Relaxed structures from a DFT study of interstitial O at the metastable form of the coincidence interface of Al-terminated θ-CuAl2(001) with Ta-terminated WC-type TaN(0001)

They can include metastable forms and reference structures, such as a clean host or a free molecule. Learned potentials proposed many of the starting structures, and made any amorphous part.

A slab (Al62Cu31N45OTa60), relaxed in r2SCAN with the first 48 atoms held:
199
Lattice="6.0007 6.0007 0 -12.0015 6.0007 0 0 0 35.87" pbc="T T F"
N 1.967 2.003 13.746
N -9.244 5.205 13.701
N -1.64 5.608 13.749
N 5.959 5.995 13.748
N -4.458 6.418 13.737
N -7.236 7.208 13.728
N -5.248 9.198 13.729
N -0.849 2.811 13.8
N -3.647 3.6 13.75
N 3.955 4.006 13.758
N -6.449 4.395 13.77
N 1.171 4.793 13.791
N 3.167 6.791 13.792
N 0.359 7.603 13.777
N -2.434 8.411 13.771
Ta -2.058 4.021 15.233
Ta -4.83 4.807 15.187
Ta -7.667 5.622 15.172
Ta -0.032 5.969 15.22
Ta -10.415 6.375 15.155
Ta -2.847 6.792 15.186
Ta 1.994 7.993 15.224
Ta -8.406 8.381 15.191
Ta -3.663 9.628 15.174
Ta -6.42 10.367 15.196
Ta -1.217 1.165 15.271
Ta 0.796 3.179 15.269
Ta 2.786 5.175 15.32
Ta -5.641 7.603 15.251
Ta -0.816 8.777 15.311
Cu -6.507 4.689 17.241
Cu -2.725 8.471 17.238
Cu -9.609 7.434 17.337
Cu -5.468 11.582 17.341
Cu -2.266 2.542 17.418
Cu -0.575 4.23 17.422
Al -4.4 3.554 17.631
Al -8.997 4.958 17.6
Al -4.42 6.395 17.588
Al -1.588 6.365 17.612
Al 1.157 6.792 17.597
Al -7.696 9.639 17.56
Al -7.13 7.01 17.697
Al -5.054 9.099 17.7
Al 0.059 1.906 17.804
Al 1.781 4.058 17.799
Al 3.898 6.176 17.794
Al -0.806 8.773 18.719
Ta -1.244 1.205 6.514
Ta 0.756 3.206 6.514
Ta -2.041 4.003 6.514
Ta -4.841 4.802 6.507
Ta 2.757 5.206 6.515
Ta -7.642 5.603 6.5
Ta -0.041 6.003 6.515
Ta -10.445 6.406 6.503
Ta -2.84 6.802 6.507
Ta -5.642 7.604 6.5
Ta 1.959 8.003 6.515
Ta -8.445 8.406 6.504
Ta -0.84 8.802 6.508
Ta -3.642 9.604 6.5
Ta -6.445 10.406 6.504
N 1.955 2.007 7.98
N -0.843 2.805 7.99
N -3.642 3.603 7.987
N 3.955 4.007 7.981
N -6.442 4.402 7.979
N 1.157 4.805 7.99
N -9.245 5.205 7.973
N -1.641 5.603 7.987
N 5.955 6.007 7.98
N -4.442 6.403 7.978
N 3.157 6.805 7.991
N -7.245 7.206 7.973
N 0.359 7.604 7.988
N -2.441 8.404 7.979
N -5.245 9.206 7.974
Ta -1.239 1.199 9.416
Ta 0.762 3.2 9.416
Ta -2.037 3.998 9.415
Ta -4.837 4.797 9.406
Ta 2.762 5.2 9.417
Ta -7.637 5.598 9.396
Ta -0.036 5.998 9.416
Ta -10.44 6.4 9.399
Ta -2.836 6.798 9.405
Ta -5.637 7.599 9.397
Ta 1.964 7.998 9.416
Ta -8.439 8.401 9.401
Ta -0.836 8.798 9.41
Ta -3.637 9.599 9.396
Ta -6.439 10.401 9.402
N -9.241 5.202 10.846
N 1.957 2.007 10.859
N -0.841 2.802 10.879
N -3.64 3.599 10.87
N 3.957 4.005 10.863
N -6.441 4.398 10.861
N 1.161 4.802 10.88
N -1.638 5.602 10.87
N 5.956 6.005 10.86
N -4.441 6.402 10.858
N 3.16 6.801 10.881
N -7.241 7.203 10.851
N 0.36 7.602 10.875
N -2.436 8.402 10.861
N -5.242 9.202 10.851
Ta -1.239 1.201 12.337
Ta 0.761 3.2 12.336
Ta -2.037 3.999 12.325
Ta -4.84 4.798 12.311
Ta 2.763 5.2 12.34
Ta -7.637 5.597 12.295
Ta -0.035 6 12.329
Ta -10.441 6.402 12.293
Ta -2.837 6.801 12.311
Ta -5.639 7.6 12.303
Ta 1.962 7.997 12.33
Ta -8.439 8.402 12.305
Ta -0.837 8.799 12.333
Ta -3.636 9.598 12.295
Ta -6.441 10.401 12.306
Cu -3.436 1.904 19.339
Cu -8.816 8.332 19.329
Cu -6.38 10.771 19.312
Cu -5.94 5.181 19.448
Cu 0.034 5.398 19.352
Cu -3.201 7.887 19.444
Al -1.93 3.881 19.854
Al -10.267 6.223 19.89
Al -1.141 1.067 20.374
Al 0.885 3.111 20.38
Al -8.301 4.267 20.608
Al -7.07 7.104 20.648
Al -5.138 9.038 20.621
Al -5.161 3.081 20.747
Al 3.758 4.208 20.719
Al -3.873 5.832 20.71
Al 1.909 6.045 20.731
Al -1.115 7.133 20.758
Cu -3.081 2.142 21.691
Cu -0.179 5.056 21.715
Cu -9.182 8.035 21.663
Cu -6.064 11.137 21.653
Cu -6.134 5.095 21.829
Cu -3.145 8.093 21.819
Al 0.815 1.147 22.864
Al -1.08 3.04 22.889
Al 1.88 4.126 22.926
Al 3.856 6.071 22.913
Al -7.066 9.031 22.897
Al -4.06 10.169 22.939
Al -4.077 4.156 23.027
Al -8.179 6.038 22.998
Al -2.204 6.033 23.027
Al -5.166 7.093 22.988
Al 0.802 7.151 22.983
Al -1.128 9.083 23.015
Cu -3.121 2.082 24.114
Cu -0.148 5.106 24.148
Cu -9.139 8.105 24.066
Cu -6.115 11.102 24.079
Cu -3.155 8.09 24.237
Cu -6.151 5.092 24.281
Al -5.239 9.021 25.145
Al -1.031 1.164 25.19
Al -5.183 3.008 25.235
Al -2.158 4.141 25.248
Al 3.825 4.127 25.217
Al -10.06 6.053 25.224
Al 0.789 3.059 25.255
Al 1.887 6.033 25.274
Al -7.157 7.132 25.323
Al -1.13 7.12 25.319
Al -8.214 4.121 25.449
Al -4.109 6.026 25.436
Cu -9.212 8.117 26.545
Cu -6.094 10.883 26.549
Cu -3.29 1.986 26.635
Cu -0.12 5.082 26.731
Cu -3.374 8.098 26.654
Cu -6.133 4.954 26.771
Cu 4.205 6.272 27.323
Al -1.21 2.854 27.515
Al -3.786 4.117 27.468
Al 0.305 7.729 27.52
Al 0.822 0.867 27.585
Al -8.197 6.127 27.59
Al -5.98 8.471 27.663
Al -2.122 6.234 27.755
Al -4.067 10.339 27.761
Al 1.349 3.488 27.939
Al 3.933 3.936 27.953
Al 2.005 5.953 28.097
Al -1.599 9.365 28.087
Al -4.769 6.287 28.324
O 0.172 2.264 28.594
Al -3.622 8.292 29.368

A slab (Al62Cu31N45OTa60), relaxed in r2SCAN with the first 48 atoms held:
199
Lattice="6.0007 6.0007 0 -12.0015 6.0007 0 0 0 35.87" pbc="T T F"
N 1.967 2.003 13.746
N -9.244 5.205 13.701
N -1.64 5.608 13.749
N 5.959 5.995 13.748
N -4.458 6.418 13.737
N -7.236 7.208 13.728
N -5.248 9.198 13.729
N -0.849 2.811 13.8
N -3.647 3.6 13.75
N 3.955 4.006 13.758
N -6.449 4.395 13.77
N 1.171 4.793 13.791
N 3.167 6.791 13.792
N 0.359 7.603 13.777
N -2.434 8.411 13.771
Ta -2.058 4.021 15.233
Ta -4.83 4.807 15.187
Ta -7.667 5.622 15.172
Ta -0.032 5.969 15.22
Ta -10.415 6.375 15.155
Ta -2.847 6.792 15.186
Ta 1.994 7.993 15.224
Ta -8.406 8.381 15.191
Ta -3.663 9.628 15.174
Ta -6.42 10.367 15.196
Ta -1.217 1.165 15.271
Ta 0.796 3.179 15.269
Ta 2.786 5.175 15.32
Ta -5.641 7.603 15.251
Ta -0.816 8.777 15.311
Cu -6.507 4.689 17.241
Cu -2.725 8.471 17.238
Cu -9.609 7.434 17.337
Cu -5.468 11.582 17.341
Cu -2.266 2.542 17.418
Cu -0.575 4.23 17.422
Al -4.4 3.554 17.631
Al -8.997 4.958 17.6
Al -4.42 6.395 17.588
Al -1.588 6.365 17.612
Al 1.157 6.792 17.597
Al -7.696 9.639 17.56
Al -7.13 7.01 17.697
Al -5.054 9.099 17.7
Al 0.059 1.906 17.804
Al 1.781 4.058 17.799
Al 3.898 6.176 17.794
Al -0.806 8.773 18.719
Ta -1.244 1.205 6.514
Ta 0.756 3.206 6.514
Ta -2.041 4.003 6.514
Ta -4.841 4.802 6.507
Ta 2.757 5.206 6.514
Ta -7.642 5.603 6.5
Ta -0.041 6.003 6.515
Ta -10.445 6.406 6.503
Ta -2.84 6.802 6.507
Ta -5.642 7.604 6.5
Ta 1.959 8.003 6.515
Ta -8.445 8.406 6.504
Ta -0.84 8.802 6.508
Ta -3.642 9.604 6.5
Ta -6.445 10.406 6.504
N 1.955 2.007 7.98
N -0.843 2.805 7.99
N -3.642 3.603 7.987
N 3.955 4.007 7.981
N -6.442 4.402 7.979
N 1.157 4.805 7.99
N -9.245 5.205 7.973
N -1.641 5.603 7.987
N 5.955 6.007 7.98
N -4.442 6.403 7.978
N 3.157 6.805 7.99
N -7.245 7.206 7.973
N 0.359 7.604 7.988
N -2.441 8.404 7.979
N -5.245 9.206 7.974
Ta -1.239 1.199 9.416
Ta 0.762 3.2 9.416
Ta -2.037 3.998 9.415
Ta -4.837 4.797 9.405
Ta 2.762 5.2 9.417
Ta -7.637 5.598 9.396
Ta -0.036 5.998 9.416
Ta -10.44 6.4 9.399
Ta -2.836 6.798 9.405
Ta -5.637 7.599 9.397
Ta 1.964 7.998 9.416
Ta -8.439 8.401 9.401
Ta -0.836 8.798 9.409
Ta -3.637 9.599 9.396
Ta -6.439 10.401 9.402
N -9.241 5.202 10.846
N 1.957 2.007 10.859
N -0.841 2.802 10.879
N -3.64 3.599 10.87
N 3.957 4.005 10.863
N -6.441 4.398 10.861
N 1.161 4.802 10.88
N -1.638 5.602 10.87
N 5.955 6.005 10.86
N -4.441 6.402 10.858
N 3.16 6.801 10.881
N -7.241 7.203 10.851
N 0.36 7.602 10.875
N -2.436 8.402 10.861
N -5.242 9.202 10.851
Ta -1.239 1.201 12.338
Ta 0.761 3.2 12.336
Ta -2.037 3.999 12.325
Ta -4.84 4.798 12.311
Ta 2.763 5.2 12.34
Ta -7.637 5.597 12.295
Ta -0.035 6 12.329
Ta -10.441 6.402 12.293
Ta -2.836 6.801 12.31
Ta -5.639 7.6 12.303
Ta 1.962 7.997 12.33
Ta -8.439 8.402 12.305
Ta -0.837 8.799 12.333
Ta -3.636 9.598 12.295
Ta -6.441 10.401 12.306
Cu -3.443 1.903 19.333
Cu -8.812 8.328 19.332
Cu -6.382 10.773 19.311
Cu 0.032 5.4 19.356
Cu -3.206 7.884 19.448
Cu -5.941 5.18 19.451
Al -1.92 3.866 19.85
Al -10.257 6.217 19.89
Al -1.137 1.058 20.351
Al 0.896 3.105 20.378
Al -8.295 4.271 20.612
Al -5.148 9.038 20.627
Al -5.158 3.089 20.748
Al 3.778 4.187 20.735
Al -3.889 5.843 20.731
Al 1.931 6.028 20.715
Al -7.058 7.11 20.663
Al -1.118 7.138 20.763
Cu -3.064 2.144 21.672
Cu -0.166 5.058 21.716
Cu -9.174 8.023 21.672
Cu -6.046 11.153 21.653
Cu -6.141 5.093 21.843
Cu -3.154 8.104 21.825
Al 0.822 1.165 22.889
Al -1.066 3.054 22.892
Al 1.895 4.113 22.923
Al 3.877 6.08 22.905
Al 0.803 7.149 22.946
Al -7.05 9.025 22.907
Al -4.057 10.188 22.946
Al -4.066 4.179 23.02
Al -8.173 6.037 23.012
Al -2.193 6.041 23.027
Al -5.18 7.086 23.013
Al -1.144 9.088 23.017
Cu -3.103 2.086 24.066
Cu -0.127 5.11 24.137
Cu -9.142 8.102 24.101
Cu -6.116 11.138 24.073
Cu -3.171 8.092 24.238
Cu -6.159 5.069 24.341
Al -5.191 2.928 25.134
Al 3.85 4.126 25.165
Al 1.939 6.056 25.241
Al -5.235 9.107 25.169
Al -1.05 1.173 25.27
Al 0.831 3.059 25.264
Al -2.14 4.134 25.251
Al -10.045 6.064 25.261
Al -7.129 7.162 25.28
Al -4.095 5.99 25.384
Al -1.213 7.076 25.368
Al -2.246 10.071 25.476
Cu -3.158 2.102 26.521
Cu -0.041 5.246 26.648
Cu -6.167 11.085 26.566
Cu -3.468 8.044 26.651
Cu -9.051 8.202 26.691
Cu -6.182 4.523 26.9
Al -3.854 4.16 27.497
Al 0.26 7.91 27.504
Al -6.364 8.606 27.538
Al 0.846 1.12 27.554
Al -8.121 6.031 27.587
Al -4.169 10.343 27.694
Cu -1.549 0.792 27.762
Al -1.283 3.318 27.782
Al 1.346 3.684 27.899
Al 3.87 4.398 27.915
Al -2.145 6.346 27.943
Al 2.072 6.247 28.034
Al -5.184 6.408 28.034
Al -1.841 9.258 28.265
O -2.426 4.629 28.537
Al -3.926 8.197 29.357

A slab (Al62Cu31N45OTa60), relaxed in r2SCAN with the first 48 atoms held:
199
Lattice="6.0007 6.0007 0 -12.0015 6.0007 0 0 0 35.87" pbc="T T F"
N 1.967 2.003 13.746
N -9.244 5.205 13.701
N -1.64 5.608 13.749
N 5.959 5.995 13.748
N -4.458 6.418 13.737
N -7.236 7.208 13.728
N -5.248 9.198 13.729
N -0.849 2.811 13.8
N -3.647 3.6 13.75
N 3.955 4.006 13.758
N -6.449 4.395 13.77
N 1.171 4.793 13.791
N 3.167 6.791 13.792
N 0.359 7.603 13.777
N -2.434 8.411 13.771
Ta -2.058 4.021 15.233
Ta -4.83 4.807 15.187
Ta -7.667 5.622 15.172
Ta -0.032 5.969 15.22
Ta -10.415 6.375 15.155
Ta -2.847 6.792 15.186
Ta 1.994 7.993 15.224
Ta -8.406 8.381 15.191
Ta -3.663 9.628 15.174
Ta -6.42 10.367 15.196
Ta -1.217 1.165 15.271
Ta 0.796 3.179 15.269
Ta 2.786 5.175 15.32
Ta -5.641 7.603 15.251
Ta -0.816 8.777 15.311
Cu -6.507 4.689 17.241
Cu -2.725 8.471 17.238
Cu -9.609 7.434 17.337
Cu -5.468 11.582 17.341
Cu -2.266 2.542 17.418
Cu -0.575 4.23 17.422
Al -4.4 3.554 17.631
Al -8.997 4.958 17.6
Al -4.42 6.395 17.588
Al -1.588 6.365 17.612
Al 1.157 6.792 17.597
Al -7.696 9.639 17.56
Al -7.13 7.01 17.697
Al -5.054 9.099 17.7
Al 0.059 1.906 17.804
Al 1.781 4.058 17.799
Al 3.898 6.176 17.794
Al -0.806 8.773 18.719
Ta -1.244 1.205 6.514
Ta 0.756 3.206 6.514
Ta -2.041 4.003 6.514
Ta -4.841 4.802 6.507
Ta 2.757 5.206 6.514
Ta -7.642 5.603 6.5
Ta -0.041 6.003 6.515
Ta -10.445 6.406 6.503
Ta -2.84 6.802 6.507
Ta -5.642 7.604 6.5
Ta 1.959 8.003 6.515
Ta -8.445 8.406 6.504
Ta -0.84 8.802 6.508
Ta -3.642 9.604 6.5
Ta -6.445 10.406 6.504
N 1.955 2.007 7.98
N -0.843 2.805 7.99
N -3.642 3.602 7.987
N 3.955 4.007 7.981
N -6.442 4.402 7.979
N 1.157 4.805 7.99
N -9.245 5.205 7.973
N -1.641 5.603 7.987
N 5.955 6.007 7.98
N -4.442 6.403 7.978
N 3.157 6.805 7.99
N -7.245 7.206 7.973
N 0.358 7.604 7.988
N -2.441 8.404 7.979
N -5.245 9.206 7.974
Ta -1.239 1.199 9.416
Ta 0.762 3.2 9.416
Ta -2.037 3.998 9.415
Ta -4.837 4.797 9.405
Ta 2.762 5.2 9.417
Ta -7.637 5.598 9.396
Ta -0.036 5.998 9.416
Ta -10.44 6.4 9.399
Ta -2.836 6.798 9.405
Ta -5.637 7.599 9.397
Ta 1.964 7.998 9.416
Ta -8.439 8.401 9.401
Ta -0.836 8.798 9.409
Ta -3.637 9.599 9.396
Ta -6.439 10.401 9.402
N -9.241 5.201 10.846
N 1.957 2.007 10.859
N -0.841 2.802 10.879
N -3.64 3.599 10.87
N 3.957 4.005 10.863
N -6.441 4.397 10.861
N 1.161 4.802 10.88
N -1.638 5.601 10.87
N 5.956 6.005 10.86
N -4.441 6.402 10.858
N 3.16 6.801 10.881
N -7.241 7.203 10.851
N 0.36 7.602 10.875
N -2.436 8.402 10.861
N -5.242 9.202 10.851
Ta -1.239 1.201 12.337
Ta 0.761 3.2 12.336
Ta -2.037 3.998 12.325
Ta -4.84 4.797 12.311
Ta 2.763 5.199 12.34
Ta -7.637 5.597 12.295
Ta -0.035 6 12.329
Ta -10.441 6.402 12.293
Ta -2.837 6.801 12.31
Ta -5.639 7.6 12.303
Ta 1.962 7.997 12.33
Ta -8.439 8.402 12.305
Ta -0.837 8.799 12.333
Ta -3.636 9.598 12.295
Ta -6.441 10.401 12.306
Cu -3.457 1.911 19.33
Cu 0.038 5.408 19.349
Cu -8.823 8.326 19.335
Cu -6.378 10.763 19.31
Cu -5.95 5.178 19.459
Cu -3.208 7.89 19.453
Al -1.905 3.859 19.836
Al -10.256 6.205 19.906
Al -1.143 1.047 20.342
Al 0.898 3.099 20.377
Al -8.302 4.254 20.615
Al -5.144 9.04 20.631
Al 3.775 4.186 20.734
Al -3.902 5.848 20.739
Al 1.929 6.037 20.719
Al -7.071 7.109 20.664
Al -5.175 3.087 20.759
Al -1.125 7.139 20.767
Cu -6.053 11.144 21.649
Cu -3.056 2.171 21.651
Cu -0.17 5.055 21.7
Cu -9.169 8.026 21.688
Cu -3.162 8.109 21.842
Cu -6.157 5.102 21.85
Al 0.84 1.142 22.88
Al -1.042 3.049 22.882
Al 1.887 4.111 22.924
Al 3.866 6.081 22.88
Al 0.78 7.17 22.948
Al -7.066 9.024 22.927
Al -8.188 6.044 23.031
Al -2.224 6.026 23.005
Al -5.185 7.101 23.032
Al -1.151 9.099 23.037
Al -4.075 10.167 22.985
Al -4.127 4.176 23.055
Cu -3.115 2.106 24.005
Cu -0.136 5.097 24.127
Cu -9.14 8.107 24.139
Cu -6.141 11.112 24.061
Cu -6.175 5.068 24.336
Cu -3.181 8.081 24.285
Al -0.992 1.196 25.204
Al -2.183 4.189 25.207
Al 3.791 4.176 25.171
Al -10.1 6.061 25.238
Al 1.888 6.091 25.239
Al -1.12 7.106 25.206
Al -5.232 9.078 25.243
Al -5.168 2.972 25.314
Al 0.865 3.119 25.31
Al -7.128 7.146 25.313
Al -4.18 6.036 25.453
Al -2.261 10.082 25.497
Cu -3.026 2.113 26.345
Cu -6.244 11.108 26.522
Cu -0.107 5.291 26.717
Cu -3.217 8.02 26.785
Cu -9.044 8.285 26.767
Cu -6.256 4.679 26.887
Al 0.818 1.153 27.533
Al -8.324 6.084 27.537
Al -1.226 3.169 27.601
Al -2.4 5.697 27.561
Al -0.536 7.888 27.616
Al -6.412 8.494 27.597
Al -4.32 10.289 27.618
Cu 4.385 6.754 27.735
Al -4.238 3.516 27.906
Al 1.916 6.495 27.937
Al 1.322 3.776 27.966
Al 3.826 4.441 27.958
Al -4.94 6.202 28.197
O 1.007 7.939 28.612
Al -2.013 9.735 28.639
Al -4.1 8.285 29.345

A slab (Al62Cu31N45OTa60), relaxed in r2SCAN with the first 48 atoms held:
199
Lattice="6.0007 6.0007 0 -12.0015 6.0007 0 0 0 35.87" pbc="T T F"
N 1.967 2.003 13.746
N -9.244 5.205 13.701
N -1.64 5.608 13.749
N 5.959 5.995 13.748
N -4.458 6.418 13.737
N -7.236 7.208 13.728
N -5.248 9.198 13.729
N -0.849 2.811 13.8
N -3.647 3.6 13.75
N 3.955 4.006 13.758
N -6.449 4.395 13.77
N 1.171 4.793 13.791
N 3.167 6.791 13.792
N 0.359 7.603 13.777
N -2.434 8.411 13.771
Ta -2.058 4.021 15.233
Ta -4.83 4.807 15.187
Ta -7.667 5.622 15.172
Ta -0.032 5.969 15.22
Ta -10.415 6.375 15.155
Ta -2.847 6.792 15.186
Ta 1.994 7.993 15.224
Ta -8.406 8.381 15.191
Ta -3.663 9.628 15.174
Ta -6.42 10.367 15.196
Ta -1.217 1.165 15.271
Ta 0.796 3.179 15.269
Ta 2.786 5.175 15.32
Ta -5.641 7.603 15.251
Ta -0.816 8.777 15.311
Cu -6.507 4.689 17.241
Cu -2.725 8.471 17.238
Cu -9.609 7.434 17.337
Cu -5.468 11.582 17.341
Cu -2.266 2.542 17.418
Cu -0.575 4.23 17.422
Al -4.4 3.554 17.631
Al -8.997 4.958 17.6
Al -4.42 6.395 17.588
Al -1.588 6.365 17.612
Al 1.157 6.792 17.597
Al -7.696 9.639 17.56
Al -7.13 7.01 17.697
Al -5.054 9.099 17.7
Al 0.059 1.906 17.804
Al 1.781 4.058 17.799
Al 3.898 6.176 17.794
Al -0.806 8.773 18.719
Ta -1.244 1.205 6.514
Ta 0.756 3.206 6.514
Ta -2.042 4.003 6.514
Ta -4.841 4.802 6.507
Ta 2.757 5.206 6.514
Ta -7.642 5.603 6.5
Ta -0.041 6.003 6.515
Ta -10.445 6.406 6.503
Ta -2.84 6.802 6.507
Ta -5.642 7.604 6.5
Ta 1.959 8.003 6.515
Ta -8.445 8.406 6.504
Ta -0.84 8.802 6.508
Ta -3.642 9.604 6.5
Ta -6.445 10.406 6.504
N 1.955 2.007 7.98
N -0.843 2.805 7.99
N -3.642 3.603 7.987
N 3.955 4.007 7.981
N -6.442 4.402 7.979
N 1.157 4.805 7.99
N -9.245 5.205 7.973
N -1.641 5.603 7.987
N 5.955 6.007 7.98
N -4.442 6.403 7.978
N 3.157 6.805 7.99
N -7.245 7.206 7.973
N 0.359 7.604 7.988
N -2.441 8.404 7.979
N -5.245 9.206 7.974
Ta -1.239 1.199 9.416
Ta 0.762 3.2 9.416
Ta -2.037 3.998 9.415
Ta -4.837 4.797 9.405
Ta 2.762 5.2 9.417
Ta -7.637 5.598 9.396
Ta -0.036 5.998 9.416
Ta -10.44 6.4 9.399
Ta -2.836 6.798 9.406
Ta -5.637 7.599 9.397
Ta 1.964 7.998 9.416
Ta -8.439 8.401 9.401
Ta -0.836 8.798 9.41
Ta -3.637 9.599 9.396
Ta -6.439 10.401 9.402
N -9.241 5.202 10.846
N 1.957 2.007 10.859
N -0.841 2.802 10.879
N -3.64 3.599 10.87
N 3.957 4.005 10.863
N -6.441 4.398 10.861
N 1.161 4.802 10.88
N -1.638 5.602 10.87
N 5.955 6.005 10.86
N -4.441 6.402 10.858
N 3.16 6.801 10.881
N -7.241 7.203 10.851
N 0.36 7.602 10.876
N -2.436 8.402 10.862
N -5.242 9.202 10.851
Ta -1.239 1.201 12.337
Ta 0.761 3.2 12.336
Ta -2.037 3.999 12.325
Ta -4.84 4.798 12.311
Ta 2.763 5.2 12.34
Ta -7.637 5.597 12.295
Ta -0.034 6 12.329
Ta -10.441 6.402 12.293
Ta -2.837 6.801 12.311
Ta -5.639 7.6 12.303
Ta 1.962 7.997 12.33
Ta -8.439 8.402 12.305
Ta -0.837 8.799 12.333
Ta -3.636 9.598 12.295
Ta -6.441 10.401 12.306
Cu 0.042 5.406 19.346
Cu -8.817 8.348 19.319
Cu -6.384 10.781 19.323
Cu -3.442 1.899 19.358
Cu -5.914 5.174 19.437
Cu -3.222 7.87 19.437
Al -1.907 3.855 19.843
Al -10.272 6.228 19.894
Al -1.16 1.054 20.389
Al 0.886 3.117 20.377
Al -8.319 4.259 20.58
Al -7.084 7.108 20.626
Al -5.159 9.048 20.625
Al 3.754 4.208 20.735
Al -3.858 5.798 20.724
Al -5.181 3.066 20.763
Al 1.892 6.042 20.759
Al -1.129 7.127 20.752
Cu -9.203 8.022 21.643
Cu -3.106 2.127 21.725
Cu -0.221 5.034 21.699
Cu -6.087 11.141 21.685
Cu -6.162 5.103 21.8
Cu -3.168 8.103 21.795
Al 0.805 1.138 22.882
Al -1.101 3.022 22.921
Al 1.856 4.123 22.906
Al -5.21 7.131 22.947
Al -7.101 9.067 22.923
Al -8.23 6.038 22.952
Al -2.236 6.027 23.023
Al 3.845 6.071 22.959
Al 0.783 7.146 23.026
Al -1.133 9.082 22.976
Al -4.11 10.168 22.97
Al -4.115 4.14 23.059
Cu -3.139 2.071 24.139
Cu -0.187 5.096 24.115
Cu -9.171 8.119 24.064
Cu -6.146 11.121 24.15
Cu -6.166 5.105 24.224
Cu -3.186 8.099 24.173
Al 0.802 3.072 25.249
Al 3.77 4.164 25.19
Al -7.168 7.163 25.204
Al -2.233 4.117 25.282
Al -8.24 4.172 25.343
Al -10.116 6.108 25.257
Al -1.132 7.146 25.317
Al -5.212 9.066 25.292
Al -1.103 1.143 25.404
Al -5.214 3.045 25.355
Al 1.832 6.04 25.398
Al -4.112 6.06 25.378
Cu -3.164 8.109 26.544
Cu -3.217 2.033 26.622
Cu -0.244 5.077 26.582
Cu -9.143 8.241 26.624
Cu -6.159 5.182 26.686
Cu -6.124 11.036 26.657
Al -8.329 6.042 27.494
Al -6.688 8.456 27.465
Al -4.066 4.164 27.569
Al 0.468 7.334 27.568
Al -10.945 6.934 27.729
Al -1.447 3.281 27.8
Al -2.161 6.117 27.752
Al -1.279 9.297 27.781
Al -4.101 10.078 27.765
Cu -1.375 0.836 27.924
Al 1.201 3.635 27.912
Al 3.869 4.498 27.931
Al -4.784 6.784 28.043
O 2.329 4.638 28.873
Al 2.463 6.495 28.937
Al -3.019 8.166 29.357
